Relaxed surfaces of CsTe20Sc16 (P-6m2)

Miller indices refer to the conventional cell with roughly a = 8.3 Å, c = 19.6 Å. A slab's termination, or an adsorbate's site, needn't be the most stable one. Unless it was free, the lattice is the bulk crystal's, which may come from another functional.

A (0001) slab (2 Cs, 32 Sc and 40 Te atoms), relaxed in r2SCAN+rVV10:
74
Lattice="8.2889 0 0 0 14.3569 0 0 0 35.9612" pbc="T T F"
Cs 0 14.346 8.409
Te 0 2.406 11.196
Te 4.144 2.392 11.152
Te 2.073 5.98 11.16
Te 6.216 5.98 11.16
Te 0 9.574 11.158
Te 4.144 9.573 11.162
Te 2.087 13.155 11.199
Te 6.202 13.155 11.199
Sc 4.144 0.035 12.731
Sc 2.097 3.609 12.701
Sc 6.192 3.609 12.701
Sc 0 7.175 12.674
Sc 4.144 7.178 12.675
Sc 2.072 10.735 12.703
Sc 6.217 10.735 12.703
Sc 0 0.001 12.758
Te 2.073 1.208 14.567
Te 6.216 1.208 14.567
Te 0 4.787 14.555
Te 4.144 4.794 14.565
Te 2.072 8.365 14.561
Te 6.217 8.365 14.561
Te 0 11.954 14.563
Te 4.144 11.963 14.556
Sc 2.07 3.599 16.272
Sc 6.219 3.599 16.272
Sc 0 7.175 16.273
Sc 4.144 7.181 16.275
Sc 2.076 10.761 16.268
Sc 6.213 10.761 16.268
Sc 0 14.355 16.263
Sc 4.144 14.355 16.266
Te 0 2.393 17.978
Te 4.144 2.393 17.979
Te 2.072 5.983 17.986
Te 6.217 5.983 17.986
Te 0 9.572 17.982
Te 4.144 9.571 17.983
Te 2.072 13.161 17.975
Te 6.217 13.161 17.975
Sc 0 0.002 19.686
Sc 2.069 3.582 19.693
Sc 6.22 3.582 19.693
Sc 0 7.177 19.695
Sc 4.144 7.177 19.698
Sc 2.074 10.778 19.689
Sc 6.215 10.778 19.689
Sc 4.144 14.354 19.688
Te 2.073 1.186 21.4
Te 6.216 1.186 21.4
Te 0 4.784 21.405
Te 4.144 4.776 21.398
Te 2.071 8.387 21.395
Te 6.218 8.387 21.395
Te 0 11.972 21.396
Te 4.144 11.966 21.407
Sc 0 7.213 23.23
Sc 4.144 7.179 23.203
Sc 0 0 23.287
Sc 2.073 3.556 23.259
Sc 6.216 3.556 23.259
Sc 2.048 10.787 23.26
Sc 6.241 10.787 23.26
Sc 4.144 14.353 23.287
Te 0 2.395 24.799
Te 4.144 2.395 24.804
Te 2.057 5.977 24.763
Te 6.232 5.977 24.763
Te 0 9.57 24.809
Te 4.144 9.584 24.765
Te 2.071 13.159 24.801
Te 6.217 13.159 24.801
Cs 4.144 7.168 27.552

A (10-10) slab (2 Cs, 32 Sc and 40 Te atoms), relaxed in r2SCAN+rVV10 with the first 27 atoms held:
74
Lattice="8.2889 0 0 0 19.5812 0 0 0 29.546" pbc="T T F"
Sc 0 1.714 12.98
Sc 4.144 1.715 12.976
Sc 0 5.28 12.953
Sc 4.144 5.261 12.976
Cs 4.144 9.791 12.976
Sc 0 14.302 12.953
Sc 4.144 14.321 12.976
Sc 0 17.868 12.98
Sc 4.144 17.866 12.976
Te 2.073 0 14.172
Te 6.216 0 14.172
Te 2.063 6.797 14.178
Te 6.226 6.797 14.178
Te 2.063 12.784 14.178
Te 6.226 12.784 14.178
Te 0 3.43 15.368
Te 4.144 3.418 15.37
Te 0 16.151 15.368
Te 4.144 16.163 15.37
Sc 2.068 1.714 16.562
Sc 6.221 1.714 16.562
Sc 2.092 5.28 16.576
Sc 6.197 5.28 16.576
Sc 2.092 14.302 16.576
Sc 6.197 14.302 16.576
Sc 2.068 17.868 16.562
Sc 6.221 17.868 16.562
Te 0 3.303 8.12
Te 4.144 3.312 8.128
Te 0 16.279 8.12
Te 4.144 16.269 8.128
Sc 2.073 1.776 9.496
Sc 6.216 1.776 9.496
Sc 2.06 4.99 9.516
Sc 6.229 4.99 9.516
Sc 2.06 14.591 9.516
Sc 6.229 14.591 9.516
Sc 2.073 17.805 9.496
Sc 6.216 17.805 9.496
Te 0 6.712 10.435
Te 4.144 6.7 10.436
Te 0 12.87 10.435
Te 4.144 12.881 10.436
Te 0 0 10.584
Te 4.144 0 10.583
Te 2.071 3.4 11.866
Te 6.218 3.4 11.866
Te 2.071 16.181 11.866
Te 6.218 16.181 11.866
Te 4.144 0 17.649
Te 0 0 17.652
Te 0 6.857 17.717
Te 4.144 6.889 17.707
Te 0 12.724 17.717
Te 4.144 12.692 17.707
Te 2.08 3.387 19.007
Te 6.209 3.387 19.007
Te 2.08 16.194 19.007
Te 6.209 16.194 19.007
Sc 0 1.549 20.039
Sc 4.144 1.545 20.04
Sc 0 18.032 20.039
Sc 4.144 18.036 20.04
Sc 0 5.371 20.109
Sc 4.144 5.442 20.113
Sc 4.144 14.139 20.113
Sc 0 14.211 20.109
Cs 0 9.791 20.822
Te 2.071 0 21.41
Te 6.218 0 21.41
Te 2.056 6.328 21.663
Te 6.233 6.328 21.663
Te 2.056 13.253 21.663
Te 6.233 13.253 21.663

A (10-11) slab (2 Cs, 32 Sc and 40 Te atoms), relaxed in r2SCAN+rVV10 with the first 39 atoms held:
74
Lattice="8.2889 0 0 4.1445 20.8555 0 0 0 32.2619" pbc="T T F"
Te 2.063 9.118 12.653
Te 6.226 9.118 12.653
Sc 4.144 14.304 13.274
Sc 8.289 14.303 13.279
Te 8.289 2.268 13.947
Te 6.218 19.535 13.916
Te 10.36 19.535 13.916
Te 4.144 2.302 13.971
Sc 4.144 17.524 14.454
Sc 8.289 17.521 14.458
Te 4.144 11.881 14.935
Te 8.289 11.87 14.93
Te 6.216 15.502 14.987
Te 10.362 15.502 14.987
Sc 2.092 9.718 15.427
Sc 6.197 9.718 15.427
Sc 4.144 0.023 15.66
Sc 4.144 20.853 15.675
Te 4.144 7.847 16.004
Te 8.289 7.889 16.007
Sc 6.221 13.07 16.642
Sc 10.357 13.07 16.642
Cs 8.289 4.251 17.234
Te 2.082 1.027 17.332
Te 6.207 1.027 17.332
Te 4.144 18.299 17.288
Te 8.289 18.311 17.291
Sc 6.221 16.288 17.821
Sc 10.357 16.288 17.821
Te 6.215 10.646 18.303
Te 10.362 10.646 18.303
Te 4.144 14.267 18.357
Te 8.289 14.267 18.358
Sc 4.144 8.494 18.765
Sc 8.289 8.504 18.793
Sc 6.197 19.632 19.062
Sc 10.381 19.632 19.062
Te 2.082 6.647 19.393
Te 6.207 6.647 19.393
Te 4.144 14.508 8.17
Te 8.289 14.51 8.17
Sc 6.218 12.441 8.887
Sc 10.36 12.441 8.887
Te 4.144 10.514 9.149
Te 8.289 10.516 9.144
Sc 6.216 15.465 9.989
Sc 10.361 15.465 9.989
Te 4.144 20.819 10.488
Te 8.289 20.821 10.484
Sc 6.216 18.858 11.163
Sc 10.362 18.858 11.163
Te 6.217 13.11 11.646
Te 10.361 13.11 11.646
Te 4.144 16.783 11.603
Te 8.289 16.784 11.603
Sc 4.144 10.958 11.997
Sc 8.289 10.963 11.989
Sc 2.077 1.018 12.388
Sc 6.212 1.018 12.388
Cs 4.144 5.967 12.824
Sc 4.144 11.976 20.014
Sc 8.289 11.976 20.014
Te 6.215 16.95 20.655
Te 10.363 16.95 20.655
Te 4.144 20.623 20.744
Te 8.289 20.6 20.72
Sc 4.144 14.887 21.132
Sc 8.289 14.89 21.13
Te 6.218 12.934 21.83
Te 10.36 12.934 21.83
Sc 4.144 18.36 22.479
Sc 8.289 18.359 22.476
Te 6.217 18.091 24.251
Te 10.361 18.091 24.251

A (20-21) slab (3 Cs, 48 Sc and 60 Te atoms), relaxed in r2SCAN+rVV10 with the first 65 atoms held:
111
Lattice="8.2889 0 0 4.1445 39.8149 0 0 0 31.1743" pbc="T T F"
Sc 8.289 12.777 12.541
Sc 4.144 12.792 12.567
Sc 6.237 32.678 12.575
Sc 10.341 32.678 12.575
Te 4.144 1.636 12.957
Te 8.289 1.649 12.957
Te 6.218 21.544 12.954
Te 10.36 21.544 12.954
Sc 4.144 16.279 13.206
Sc 8.289 16.28 13.211
Sc 6.213 36.188 13.204
Sc 10.365 36.188 13.204
Te 2.063 11.063 13.472
Te 6.226 11.063 13.472
Te 8.289 30.932 13.46
Te 4.144 30.974 13.456
Sc 4.144 19.653 13.825
Sc 8.289 19.651 13.829
Sc 6.213 39.56 13.822
Sc 10.365 39.56 13.822
Sc 8.289 23.163 14.445
Sc 2.092 3.25 14.479
Sc 6.197 3.25 14.479
Sc 4.144 23.14 14.464
Te 2.073 17.75 14.692
Te 6.216 17.75 14.692
Te 4.144 37.658 14.693
Te 8.289 37.658 14.692
Te 4.144 14.173 15.254
Te 8.289 14.16 15.251
Cs 4.144 27.596 15.281
Te 6.218 34.08 15.252
Te 10.36 34.08 15.252
Te 8.289 4.531 15.907
Te 4.144 4.569 15.925
Te 6.226 24.435 15.923
Te 10.352 24.435 15.923
Sc 2.092 12.124 16.105
Sc 6.197 12.124 16.105
Sc 8.289 32.037 16.072
Sc 4.144 32.052 16.098
Te 2.074 0.989 16.485
Te 6.215 0.989 16.485
Te 4.144 20.896 16.487
Te 8.289 20.909 16.488
Sc 2.068 15.634 16.735
Sc 6.221 15.634 16.735
Sc 4.144 35.54 16.737
Sc 8.289 35.54 16.742
Te 4.144 10.378 16.99
Te 8.289 10.419 16.986
Te 6.226 30.324 17.003
Te 10.352 30.324 17.003
Sc 2.068 19.005 17.353
Sc 6.221 19.005 17.353
Sc 4.144 38.913 17.355
Sc 8.289 38.911 17.36
Sc 4.144 2.609 17.975
Sc 8.289 2.586 17.995
Sc 6.197 22.51 18.009
Sc 10.381 22.51 18.009
Te 4.144 17.103 18.223
Te 8.289 17.103 18.224
Te 6.216 37.011 18.223
Te 10.362 37.011 18.223
Te 8.289 15.569 8.142
Te 4.144 15.555 8.15
Sc 2.056 13.674 9.224
Sc 6.233 13.674 9.224
Te 4.144 22.093 9.291
Te 8.289 22.086 9.283
Te 4.144 11.805 9.805
Te 8.289 11.795 9.809
Sc 2.074 16.83 9.771
Sc 6.215 16.83 9.771
Sc 6.216 20.334 10.364
Sc 10.362 20.334 10.364
Sc 6.228 23.519 10.946
Sc 10.35 23.519 10.946
Te 4.144 18.396 11.15
Te 8.289 18.396 11.151
Te 4.144 34.708 11.673
Te 8.289 34.717 11.666
Cs 4.144 8.528 11.796
Te 2.072 14.813 11.816
Te 6.217 14.813 11.816
Te 4.144 25.007 12.195
Te 8.289 25.019 12.195
Te 2.081 13.562 18.865
Te 6.208 13.562 18.865
Te 4.144 23.785 19.489
Te 8.289 23.761 19.468
Sc 4.144 11.368 19.613
Sc 8.289 11.431 19.614
Te 2.07 3.266 19.669
Te 6.219 3.266 19.669
Cs 8.289 6.873 19.694
Te 6.216 20.164 20.019
Te 10.362 20.164 20.019
Sc 4.144 15.16 20.279
Sc 8.289 15.155 20.277
Sc 4.144 18.22 20.849
Sc 8.289 18.22 20.847
Te 2.055 10.19 20.959
Te 6.234 10.19 20.959
Sc 4.144 21.848 21.583
Sc 8.289 21.849 21.579
Te 2.071 16.433 21.892
Te 6.218 16.433 21.892
Te 6.217 21.883 23.375
Te 10.361 21.883 23.375

A (20-21) slab (5 Cs, 80 Sc and 100 Te atoms), relaxed in r2SCAN+rVV10 with the first 65 atoms held:
185
Lattice="8.2889 0 0 4.1445 39.8149 0 0 0 38.235" pbc="T T F"
Sc 2.092 12.124 16.105
Sc 6.197 12.124 16.105
Sc 8.289 32.037 16.072
Sc 4.144 32.052 16.098
Te 2.074 0.989 16.485
Te 6.215 0.989 16.485
Te 4.144 20.896 16.487
Te 8.289 20.909 16.488
Sc 2.068 15.634 16.735
Sc 6.221 15.634 16.735
Sc 4.144 35.54 16.737
Sc 8.289 35.54 16.742
Te 4.144 10.378 16.99
Te 8.289 10.419 16.986
Te 6.226 30.324 17.003
Te 10.352 30.324 17.003
Sc 2.068 19.005 17.353
Sc 6.221 19.005 17.353
Sc 4.144 38.913 17.355
Sc 8.289 38.911 17.36
Sc 4.144 2.609 17.975
Sc 8.289 2.586 17.995
Sc 6.197 22.51 18.009
Sc 10.381 22.51 18.009
Te 4.144 17.103 18.223
Te 8.289 17.103 18.224
Te 6.216 37.011 18.223
Te 10.362 37.011 18.223
Cs 8.289 7.042 18.811
Te 2.074 13.526 18.783
Te 6.215 13.526 18.783
Te 4.144 33.433 18.785
Te 8.289 33.421 18.781
Te 8.289 23.791 19.438
Te 2.082 3.881 19.454
Te 6.207 3.881 19.454
Te 4.144 23.829 19.456
Sc 4.144 11.483 19.602
Sc 8.289 11.497 19.628
Sc 6.197 31.384 19.636
Sc 10.381 31.384 19.636
Te 8.289 0.342 20.017
Te 4.144 0.354 20.018
Te 6.215 20.25 20.015
Te 10.362 20.25 20.015
Sc 4.144 14.985 20.272
Sc 8.289 14.985 20.267
Sc 6.221 34.894 20.265
Sc 10.357 34.894 20.265
Te 2.082 9.769 20.533
Te 6.207 9.769 20.533
Te 4.144 29.638 20.52
Te 8.289 29.68 20.517
Sc 4.144 18.357 20.89
Sc 8.289 18.359 20.886
Sc 6.221 38.265 20.883
Sc 10.357 38.265 20.883
Sc 2.052 1.955 21.54
Sc 6.237 1.955 21.54
Sc 8.289 21.846 21.525
Sc 4.144 21.869 21.506
Te 2.072 16.456 21.753
Te 6.217 16.456 21.753
Te 4.144 36.364 21.753
Te 8.289 36.363 21.754
Te 4.144 15.61 8.152
Te 8.289 15.612 8.152
Sc 2.072 13.698 9.213
Sc 6.217 13.698 9.213
Te 8.289 22.044 9.325
Te 4.144 22.053 9.335
Te 4.144 11.84 9.78
Te 8.289 11.842 9.775
Sc 2.072 16.851 9.787
Sc 6.217 16.851 9.787
Sc 6.215 20.307 10.421
Sc 10.362 20.307 10.421
Sc 6.231 23.457 10.993
Sc 10.347 23.457 10.993
Te 4.144 18.378 11.193
Te 8.289 18.378 11.196
Te 4.144 34.847 11.677
Te 8.289 34.859 11.669
Te 2.074 14.823 11.827
Te 6.215 14.823 11.827
Te 4.144 24.994 12.175
Te 8.289 25.013 12.18
Sc 4.144 12.756 12.513
Sc 8.289 12.767 12.502
Sc 6.233 32.949 12.741
Sc 10.344 32.949 12.741
Te 4.144 1.549 12.806
Te 8.289 1.547 12.805
Te 6.219 21.486 13.043
Te 10.359 21.486 13.043
Sc 4.144 16.279 13.255
Sc 8.289 16.276 13.258
Te 4.144 31.107 13.332
Te 8.289 31.084 13.336
Sc 6.215 36.109 13.302
Sc 10.363 36.109 13.302
Te 2.057 11.047 13.432
Te 6.232 11.047 13.432
Sc 4.144 19.617 13.857
Sc 8.289 19.615 13.864
Sc 6.218 39.603 13.887
Sc 10.36 39.603 13.887
Cs 4.144 7.982 14.101
Sc 4.144 23.156 14.43
Sc 8.289 23.187 14.414
Sc 2.063 2.944 14.468
Sc 6.226 2.944 14.468
Te 2.073 17.738 14.716
Te 6.216 17.738 14.716
Te 4.144 37.669 14.683
Te 8.289 37.667 14.684
Cs 4.144 27.629 15.113
Te 4.144 14.14 15.256
Te 8.289 14.131 15.256
Te 6.218 34.084 15.341
Te 10.36 34.084 15.341
Te 4.144 4.481 15.701
Te 8.289 4.488 15.709
Te 6.221 24.443 15.891
Te 10.356 24.443 15.891
Te 4.144 12.825 22.308
Te 8.289 12.834 22.313
Te 6.207 32.844 22.39
Te 10.371 32.844 22.39
Te 4.144 3.305 22.944
Te 8.289 3.338 22.939
Te 6.21 23.117 23.01
Te 10.368 23.117 23.01
Cs 8.289 26.472 23.012
Sc 4.144 30.656 23.137
Sc 8.289 30.739 23.141
Sc 2.066 10.77 23.19
Sc 6.223 10.77 23.19
Te 4.144 19.638 23.558
Te 8.289 19.63 23.563
Te 6.209 39.466 23.601
Te 10.369 39.466 23.601
Sc 2.074 14.298 23.779
Sc 6.215 14.298 23.779
Sc 4.144 34.423 23.816
Sc 8.289 34.419 23.814
Te 4.144 9.004 24.016
Te 8.289 8.99 23.991
Sc 2.075 17.723 24.373
Sc 6.214 17.723 24.373
Sc 4.144 37.479 24.355
Sc 8.289 37.481 24.354
Te 6.236 29.538 24.53
Te 10.342 29.538 24.53
Sc 4.144 1.411 25.029
Sc 8.289 1.481 25.046
Te 4.144 15.817 25.155
Te 8.289 15.819 25.154
Sc 6.216 21.242 25.162
Sc 10.362 21.242 25.162
Te 6.218 35.714 25.424
Te 10.36 35.714 25.424
Te 2.064 12.214 25.892
Te 6.225 12.214 25.892
Cs 4.144 5.593 26.586
Sc 8.289 9.991 26.616
Sc 4.144 10.064 26.63
Te 4.144 22.498 26.625
Te 8.289 22.504 26.623
Te 2.088 2.063 26.736
Te 6.201 2.063 26.736
Te 2.073 18.859 27.064
Te 6.216 18.859 27.064
Sc 4.144 13.857 27.219
Sc 8.289 13.863 27.219
Sc 4.144 16.895 27.809
Sc 8.289 16.897 27.811
Te 2.088 8.845 27.985
Te 6.201 8.845 27.985
Sc 4.144 20.513 28.673
Sc 8.289 20.515 28.671
Te 2.073 15.112 28.852
Te 6.216 15.112 28.852
Te 6.218 20.54 30.461
Te 10.36 20.54 30.461

A (30-31) slab (5 Cs, 80 Sc and 100 Te atoms), relaxed in r2SCAN+rVV10 with the first 123 atoms held:
185
Lattice="8.2889 0 0 4.1445 59.1806 0 0 0 33.0645" pbc="T T F"
Te 4.144 31.547 12.521
Te 8.289 31.505 12.527
Te 2.071 22.104 12.583
Te 6.218 22.104 12.583
Sc 4.144 13.344 12.718
Sc 8.289 13.328 12.693
Sc 6.237 43.677 12.821
Sc 10.341 43.677 12.821
Te 4.144 54.615 12.94
Te 8.289 54.627 12.943
Sc 4.144 16.864 13.148
Sc 8.289 16.864 13.153
Te 4.144 38.293 13.357
Te 8.289 38.293 13.356
Sc 4.144 20.268 13.564
Sc 8.289 20.266 13.569
Te 2.063 11.673 13.725
Te 6.226 11.673 13.725
Te 4.144 2.232 13.772
Te 8.289 2.244 13.772
Sc 6.237 52.632 13.915
Sc 10.341 52.632 13.915
Sc 4.144 23.788 13.994
Sc 8.289 23.809 13.974
Te 6.218 34.755 14.129
Te 10.36 34.755 14.129
Te 4.144 45.041 14.17
Te 8.289 45.08 14.186
Sc 6.213 56.174 14.334
Sc 10.365 56.174 14.334
Te 2.073 18.421 14.544
Te 6.216 18.421 14.544
Cs 4.144 28.284 14.544
Sc 2.068 0.395 14.749
Sc 6.221 0.395 14.749
Te 8.289 50.942 14.902
Te 4.144 50.984 14.896
Te 6.218 41.54 14.958
Te 10.36 41.54 14.958
Sc 4.144 32.781 15.093
Sc 8.289 32.765 15.068
Sc 2.092 3.933 15.196
Sc 6.197 3.933 15.196
Te 4.144 14.883 15.318
Te 8.289 14.871 15.315
Te 2.063 25.167 15.374
Te 6.226 25.167 15.374
Sc 4.144 36.3 15.524
Sc 8.289 36.301 15.528
Te 4.144 57.729 15.732
Te 8.289 57.729 15.732
Sc 4.144 39.705 15.94
Sc 8.289 39.703 15.944
Te 4.144 21.668 16.148
Te 8.289 21.681 16.148
Te 6.226 31.11 16.1
Te 10.352 31.11 16.1
Sc 2.092 12.888 16.29
Sc 6.197 12.888 16.29
Sc 8.289 43.246 16.349
Sc 4.144 43.224 16.37
Te 8.289 5.297 16.545
Te 6.218 54.192 16.504
Te 10.36 54.192 16.504
Te 4.144 5.336 16.561
Sc 2.068 16.43 16.709
Sc 6.221 16.43 16.709
Te 6.216 37.857 16.919
Te 10.362 37.857 16.919
Cs 4.144 47.721 16.919
Sc 2.068 19.832 17.125
Sc 6.221 19.832 17.125
Te 2.074 1.796 17.333
Te 6.215 1.796 17.333
Te 4.144 11.198 17.277
Te 8.289 11.24 17.271
Sc 8.289 52.201 17.444
Sc 4.144 52.217 17.469
Sc 2.092 23.37 17.571
Sc 6.197 23.37 17.571
Te 4.144 34.319 17.694
Te 8.289 34.307 17.691
Te 6.226 44.604 17.749
Te 10.352 44.604 17.749
Sc 4.144 55.737 17.899
Sc 8.289 55.738 17.904
Te 4.144 17.985 18.107
Te 8.289 17.985 18.107
Sc 4.144 59.141 18.315
Sc 8.289 59.14 18.319
Te 4.144 41.105 18.523
Te 8.289 41.117 18.523
Te 6.226 50.546 18.475
Te 10.352 50.546 18.475
Sc 4.144 3.502 18.724
Sc 8.289 3.48 18.745
Sc 6.197 32.325 18.665
Sc 10.381 32.325 18.665
Te 2.074 14.448 18.879
Te 6.215 14.448 18.879
Te 8.289 24.734 18.92
Te 4.144 24.773 18.936
Sc 6.221 35.866 19.084
Sc 10.357 35.866 19.084
Cs 8.289 7.977 19.294
Te 6.216 57.294 19.294
Te 10.362 57.294 19.294
Sc 6.221 39.269 19.5
Sc 10.357 39.269 19.5
Te 8.289 30.676 19.646
Te 2.074 21.233 19.708
Te 6.215 21.233 19.708
Te 4.144 30.635 19.652
Sc 4.144 12.457 19.819
Sc 8.289 12.473 19.844
Sc 6.197 42.806 19.946
Sc 10.381 42.806 19.946
Te 2.082 4.86 20.124
Te 6.207 4.86 20.124
Sc 4.144 15.994 20.279
Sc 8.289 15.993 20.274
Te 4.144 37.422 20.482
Te 8.289 37.422 20.482
Te 4.144 15.845 8.143
Te 8.289 15.86 8.135
Te 4.144 22.442 8.898
Te 8.289 22.434 8.889
Sc 2.059 14.029 9.326
Sc 6.23 14.029 9.326
Sc 2.073 17.212 9.687
Sc 6.216 17.212 9.687
Te 4.144 12.196 10.021
Te 8.289 12.193 10.023
Sc 2.073 20.747 10.068
Sc 6.216 20.747 10.068
Sc 2.061 23.961 10.466
Sc 6.228 23.961 10.466
Te 4.144 35.192 10.529
Te 8.289 35.204 10.519
Te 4.144 18.858 10.969
Te 8.289 18.858 10.972
Te 4.144 42.049 11.343
Te 8.289 42.042 11.333
Te 4.144 25.524 11.625
Te 8.289 25.534 11.624
Sc 6.238 33.346 11.706
Sc 10.339 33.346 11.706
Te 2.072 15.319 11.848
Te 6.217 15.319 11.848
Sc 6.214 36.64 12.011
Sc 10.364 36.64 12.011
Cs 4.144 9.028 12.248
Sc 6.214 40.27 12.447
Sc 10.364 40.27 12.447
Sc 4.144 19.211 20.611
Sc 8.289 19.212 20.613
Sc 8.289 22.998 21.126
Sc 4.144 23.057 21.142
Te 2.069 11.454 21.326
Te 6.22 11.454 21.326
Te 6.208 33.93 21.338
Te 10.37 33.93 21.338
Te 8.289 44.134 21.336
Te 4.144 44.161 21.354
Te 2.072 17.485 21.747
Te 6.217 17.485 21.747
Te 6.215 40.582 22.088
Te 10.362 40.582 22.088
Sc 4.144 31.776 22.211
Sc 8.289 31.842 22.208
Cs 8.289 27.329 22.417
Sc 4.144 35.61 22.652
Sc 8.289 35.605 22.651
Te 2.056 23.747 22.789
Te 6.233 23.747 22.789
Sc 4.144 38.696 23.042
Sc 8.289 38.696 23.039
Te 6.235 30.688 23.626
Te 10.343 30.688 23.626
Sc 4.144 42.346 23.559
Sc 8.289 42.345 23.555
Te 6.218 36.975 24.187
Te 10.36 36.975 24.187
Te 6.217 42.45 25.351
Te 10.36 42.45 25.351

A (11-20) slab (3 Cs, 48 Sc and 60 Te atoms), relaxed in r2SCAN+rVV10 with the first 37 atoms held:
111
Lattice="14.3569 0 0 0 19.5812 0 0 0 26.761" pbc="T T F"
Te 2.392 0 12.334
Te 9.571 0 12.334
Sc 0 1.715 12.334
Sc 7.174 1.714 12.334
Te 4.786 3.43 12.334
Te 11.963 3.418 12.334
Sc 0 5.261 12.334
Sc 7.201 5.28 12.334
Te 2.404 6.797 12.334
Te 9.571 6.838 12.334
Cs 0 9.791 12.334
Te 9.571 12.743 12.334
Te 2.404 12.784 12.334
Sc 0 14.321 12.334
Sc 7.201 14.302 12.334
Te 4.786 16.151 12.334
Te 11.963 16.163 12.334
Sc 0 17.866 12.334
Sc 7.174 17.868 12.334
Te 5.982 0 14.407
Te 13.161 0 14.406
Sc 3.592 1.714 14.403
Sc 10.77 1.714 14.411
Te 1.197 3.418 14.408
Te 8.376 3.418 14.405
Sc 3.578 5.28 14.427
Sc 10.756 5.28 14.387
Te 5.976 6.797 14.397
Te 13.155 6.797 14.416
Te 5.976 12.784 14.397
Te 13.155 12.784 14.416
Sc 3.578 14.302 14.427
Sc 10.756 14.302 14.387
Te 1.197 16.163 14.408
Te 8.376 16.163 14.405
Sc 3.592 17.868 14.403
Sc 10.77 17.868 14.411
Te 2.266 6.355 7.808
Te 9.434 6.423 7.849
Te 2.266 13.226 7.808
Te 9.434 13.158 7.849
Te 2.324 0 8.071
Te 9.494 0 8.063
Te 4.947 3.359 8.058
Te 12.117 3.352 8.051
Te 4.947 16.222 8.058
Te 12.117 16.229 8.051
Sc 14.301 5.187 8.549
Sc 14.301 14.394 8.549
Sc 0.028 1.661 8.555
Sc 7.207 1.666 8.561
Sc 7.11 5.207 8.584
Sc 7.11 14.374 8.584
Sc 0.028 17.921 8.555
Sc 7.207 17.915 8.561
Cs 8.663 9.791 9.85
Sc 3.605 1.711 10.149
Sc 10.776 1.707 10.139
Sc 3.542 5.319 10.065
Sc 10.719 5.293 10.093
Sc 3.542 14.263 10.065
Sc 10.719 14.289 10.093
Sc 3.605 17.87 10.149
Sc 10.776 17.874 10.139
Te 5.891 6.937 10.329
Te 13.062 6.903 10.292
Te 5.891 12.645 10.329
Te 13.062 12.679 10.292
Te 5.919 0 10.405
Te 13.097 0 10.407
Te 1.259 3.421 10.37
Te 8.434 3.422 10.375
Te 1.259 16.161 10.37
Te 8.434 16.159 10.375
Te 2.333 0 16.335
Te 9.511 0 16.336
Te 4.853 3.427 16.368
Te 12.027 3.43 16.367
Te 9.489 6.944 16.394
Te 2.304 6.957 16.427
Te 2.304 12.624 16.427
Te 9.489 12.637 16.394
Te 4.853 16.154 16.368
Te 12.027 16.151 16.367
Sc 0.014 1.71 16.596
Sc 7.193 1.708 16.598
Sc 7.162 5.311 16.634
Sc 7.162 14.27 16.634
Sc 0.014 17.872 16.596
Sc 7.193 17.874 16.598
Sc 14.313 5.324 16.68
Sc 14.313 14.257 16.68
Cs 5.238 9.791 16.865
Sc 3.625 1.666 18.178
Sc 10.803 1.663 18.181
Sc 3.531 5.216 18.16
Sc 10.693 5.229 18.155
Sc 3.531 14.365 18.16
Sc 10.693 14.352 18.155
Sc 3.625 17.916 18.178
Sc 10.803 17.918 18.181
Te 5.913 0 18.674
Te 13.095 0 18.672
Te 1.367 3.364 18.679
Te 8.541 3.36 18.682
Te 1.367 16.217 18.679
Te 8.541 16.221 18.682
Te 13.029 6.337 18.938
Te 5.863 6.42 18.885
Te 5.863 13.161 18.885
Te 13.029 13.244 18.938
